Relaxed crystal structures

GdNi4Au (F-43m), relaxed in r2SCAN:
{"group": "F-43m", "cell": {"a": 6.952}, "sites": [["Gd", "4a", 0, 0, 0], ["Ni", "16e", 0.6239, 0.6239, 0.6239], ["Au", "4c", 0.25, 0.25, 0.25]]}

LaCoNi3Zn (P-6m2), relaxed in r2SCAN:
{"group": "P-6m2", "cell": {"a": 5.131, "c": 3.892}, "sites": [["La", "1a", 0, 0, 0], ["Zn", "1c", "1/3", "2/3", 0], ["Co", "1e", "2/3", "1/3", 0], ["Ni", "3k", 0.5028, 0.4972, 0.5]]}

MoNi3 (I4/mmm), relaxed in r2SCAN:
{"group": "I4/mmm", "cell": {"a": 3.544, "c": 7.361}, "sites": [["Mo", "2a", 0, 0, 0], ["Ni", "2b", 0, 0, 0.5], ["Ni", "4d", 0, 0.5, 0.25]]}

YNi4Cu (P-6m2), relaxed in r2SCAN:
{"group": "P-6m2", "cell": {"a": 4.876, "c": 3.918}, "sites": [["Y", "1a", 0, 0, 0], ["Cu", "1c", "1/3", "2/3", 0], ["Ni", "1e", "2/3", "1/3", 0], ["Ni", "3k", 0.5006, 0.4994, 0.5]]}

ScNi4Cu (P-6m2), relaxed in r2SCAN:
{"group": "P-6m2", "cell": {"a": 4.727, "c": 3.929}, "sites": [["Sc", "1a", 0, 0, 0], ["Cu", "1c", "1/3", "2/3", 0], ["Ni", "1e", "2/3", "1/3", 0], ["Ni", "3k", 0.5005, 0.4995, 0.5]]}

CeNi4Cu (P-6m2), relaxed in r2SCAN:
{"group": "P-6m2", "cell": {"a": 4.89, "c": 3.946}, "sites": [["Ce", "1a", 0, 0, 0], ["Cu", "1c", "1/3", "2/3", 0], ["Ni", "1e", "2/3", "1/3", 0], ["Ni", "3k", 0.501, 0.499, 0.5]]}

YNi4Cu (P63/mmc), relaxed in r2SCAN:
{"group": "P6_3/mmc", "cell": {"a": 4.868, "c": 7.854}, "sites": [["Y", "2b", 0, 0, 0.25], ["Cu", "2c", "1/3", "2/3", 0.25], ["Ni", "2d", "1/3", "2/3", 0.75], ["Ni", "6g", 0.5, 0, 0]]}

YNi4Cu (P6/mmm), relaxed in r2SCAN:
{"group": "P6/mmm", "cell": {"a": 4.882, "c": 7.821}, "sites": [["Y", "1a", 0, 0, 0], ["Y", "1b", 0, 0, 0.5], ["Ni", "2c", "1/3", "2/3", 0], ["Cu", "2d", "1/3", "2/3", 0.5], ["Ni", "6i", 0.5, 0, 0.2463]]}
